Relaxed surfaces of Sc4CuRh3 (Im-3m)

Miller indices refer to the conventional cell with roughly a = 6.4 Å. A slab's termination, or an adsorbate's site, needn't be the most stable one. Unless it was free, the lattice is the bulk crystal's, which may come from another functional.

A (110) slab with Cu4Rh2Sc6 beyond the crystal's formula (Cu5Rh5Sc10), relaxed in r2SCAN:
20
Lattice="5.5726 0 0 -1.8575 5.2539 0 0 0 23.9999" pbc="T T F"
Sc 2.786 0 7.465
Sc -0.929 2.627 7.465
Cu 0 0 7.632
Cu 1.858 2.627 7.639
Rh 3.719 1.311 9.66
Rh -0.004 3.943 9.66
Sc 0.927 1.311 9.753
Sc 2.788 3.942 9.753
Rh 0 0 12
Sc 2.786 0 12
Sc -0.929 2.627 12
Cu 1.858 2.627 12
Sc 0.927 1.311 14.247
Sc 2.788 3.942 14.247
Rh 3.719 1.311 14.34
Rh -0.004 3.943 14.34
Cu 0 0 16.368
Cu 1.858 2.627 16.361
Sc 2.786 0 16.535
Sc -0.929 2.627 16.535

A (110) slab with Cu4Sc4 beyond the crystal's formula (Cu8Rh12Sc20), relaxed in r2SCAN:
40
Lattice="6.4346 0 0 0 9.0999 0 0 0 23.9999" pbc="T T F"
Sc 1.579 2.338 7.439
Sc 4.855 2.338 7.439
Sc 1.579 6.762 7.439
Sc 4.855 6.762 7.439
Cu 0 0 7.617
Cu 3.217 0 7.612
Cu 3.217 4.55 7.639
Rh 0 4.55 7.659
Sc 1.607 0 9.728
Sc 4.828 0 9.728
Rh 0 2.238 9.693
Rh 3.217 2.278 9.659
Rh 3.217 6.821 9.659
Rh 0 6.862 9.693
Sc 1.596 4.55 9.755
Sc 4.839 4.55 9.755
Rh 0 0 12
Cu 3.217 0 12
Sc 1.614 2.269 12
Sc 4.821 2.269 12
Cu 0 4.55 12
Rh 3.217 4.55 12
Sc 1.614 6.831 12
Sc 4.821 6.831 12
Sc 1.596 4.55 14.245
Sc 4.839 4.55 14.245
Sc 1.607 0 14.272
Sc 4.828 0 14.272
Rh 0 2.238 14.307
Rh 3.217 2.278 14.341
Rh 3.217 6.821 14.341
Rh 0 6.862 14.307
Rh 0 4.55 16.341
Cu 0 0 16.383
Cu 3.217 0 16.388
Cu 3.217 4.55 16.361
Sc 1.579 2.338 16.561
Sc 4.855 2.338 16.561
Sc 1.579 6.762 16.561
Sc 4.855 6.762 16.561

A (110) slab with Cu4Sc4 beyond the crystal's formula (Cu8Rh12Sc20), relaxed in r2SCAN:
40
Lattice="6.4346 0 0 0 9.0999 0 0 0 23.9999" pbc="T T F"
Sc 1.593 0.133 7.386
Sc 4.842 0.133 7.386
Sc 1.625 4.416 7.386
Sc 4.81 4.416 7.386
Cu 0 6.8 7.577
Cu 3.217 6.85 7.577
Rh 3.217 2.236 7.705
Rh 0 2.314 7.705
Cu 0 4.581 9.619
Cu 3.217 9.069 9.619
Rh 3.217 4.58 9.69
Sc 1.609 6.825 9.686
Sc 4.826 6.825 9.686
Rh 0 9.07 9.69
Sc 1.609 2.275 9.797
Sc 4.826 2.275 9.797
Rh 0 6.814 11.938
Rh 3.217 6.836 11.938
Sc 1.609 0 12
Sc 4.826 0 12
Sc 1.609 4.55 12
Sc 4.826 4.55 12
Rh 0 2.264 12.062
Rh 3.217 2.286 12.062
Sc 1.609 6.825 14.203
Sc 4.826 6.825 14.203
Rh 3.217 0.03 14.31
Sc 1.609 2.275 14.313
Sc 4.826 2.275 14.313
Rh 0 4.52 14.31
Cu 0 0.031 14.381
Cu 3.217 4.519 14.381
Rh 3.217 6.786 16.295
Rh 0 6.864 16.295
Cu 0 2.25 16.423
Cu 3.217 2.3 16.423
Sc 1.593 4.683 16.614
Sc 4.842 4.683 16.614
Sc 1.625 8.966 16.614
Sc 4.81 8.966 16.614

A (110) slab with Cu2Sc4 beyond the crystal's formula (Cu6Rh12Sc20), relaxed in r2SCAN:
38
Lattice="5.5726 0 0 -1.8575 10.5077 0 0 0 23.9999" pbc="T T F"
Sc 2.786 7.881 7.403
Sc -0.901 5.384 7.475
Sc 0.901 10.377 7.475
Sc 0.929 2.627 7.593
Cu 1.833 5.293 7.626
Cu -1.833 10.468 7.626
Rh 0 7.881 7.665
Rh 1.821 1.303 9.667
Sc 4.594 1.325 9.698
Sc 2.836 3.929 9.698
Rh 0.036 3.951 9.667
Rh 3.695 6.543 9.705
Rh 1.878 9.218 9.705
Sc 0.946 6.592 9.757
Sc -0.946 9.169 9.757
Sc 2.767 0.01 12
Rh 5.53 0.028 12
Sc 0.929 2.627 12
Cu 3.715 2.627 12
Sc -0.91 5.244 12
Rh 1.9 5.226 12
Cu 0 7.881 12
Sc 2.786 7.881 12
Sc 0.946 6.592 14.243
Sc -0.946 9.169 14.243
Rh 1.821 1.303 14.333
Sc 4.594 1.325 14.302
Sc 2.836 3.929 14.302
Rh 0.036 3.951 14.333
Rh 3.695 6.543 14.295
Rh 1.878 9.218 14.295
Rh 0 7.881 16.335
Sc 0.929 2.627 16.407
Cu 1.833 5.293 16.374
Cu -1.833 10.468 16.374
Sc -0.901 5.384 16.525
Sc 0.901 10.377 16.525
Sc 2.786 7.881 16.597

A (110) slab with CuRhSc6 beyond the crystal's formula (Cu6Rh16Sc26), relaxed in r2SCAN:
48
Lattice="5.5726 0 0 -1.8575 10.5077 0 0 0 28.5499" pbc="T T F"
Sc 2.789 0.008 7.595
Cu 0.001 0.005 7.708
Sc 0.523 2.711 7.686
Sc 3.193 7.805 7.683
Rh 1.802 1.359 9.634
Sc 2.877 4.005 9.576
Sc 0.839 6.502 9.562
Rh 1.92 9.155 9.63
Sc 4.571 1.299 9.82
Rh 0.033 3.889 9.817
Rh 3.683 6.622 9.811
Sc -0.852 9.216 9.811
Cu 0.037 7.805 11.938
Rh 0.005 0 12.023
Sc 0.966 2.645 11.998
Cu 3.685 2.699 11.977
Sc -0.929 5.256 11.995
Rh 1.855 5.257 11.955
Sc 2.754 7.865 11.986
Sc 0.93 10.506 12.028
Rh 1.858 1.313 14.275
Sc 4.644 1.313 14.275
Rh 0 3.939 14.279
Sc 2.784 3.97 14.286
Sc 0.929 6.567 14.275
Rh 3.715 6.567 14.275
Sc -0.927 9.164 14.264
Rh 1.858 9.195 14.271
Sc 0.927 2.629 16.522
Rh 3.71 2.627 16.527
Sc -0.896 5.27 16.564
Cu 1.82 5.329 16.611
Rh 0.002 7.878 16.595
Sc 2.786 7.878 16.555
Cu -1.827 10.436 16.573
Sc 0.892 10.49 16.552
Sc 4.716 1.328 18.73
Sc 2.71 3.918 18.739
Rh 3.747 6.513 18.739
Rh 1.824 9.245 18.732
Rh 1.913 1.268 18.916
Rh -0.062 3.979 18.92
Sc 1.019 6.632 18.988
Sc -1.02 9.13 18.974
Cu 3.714 2.621 20.842
Sc 4.237 5.33 20.867
Sc 1.335 10.424 20.864
Sc 0.926 2.619 20.955
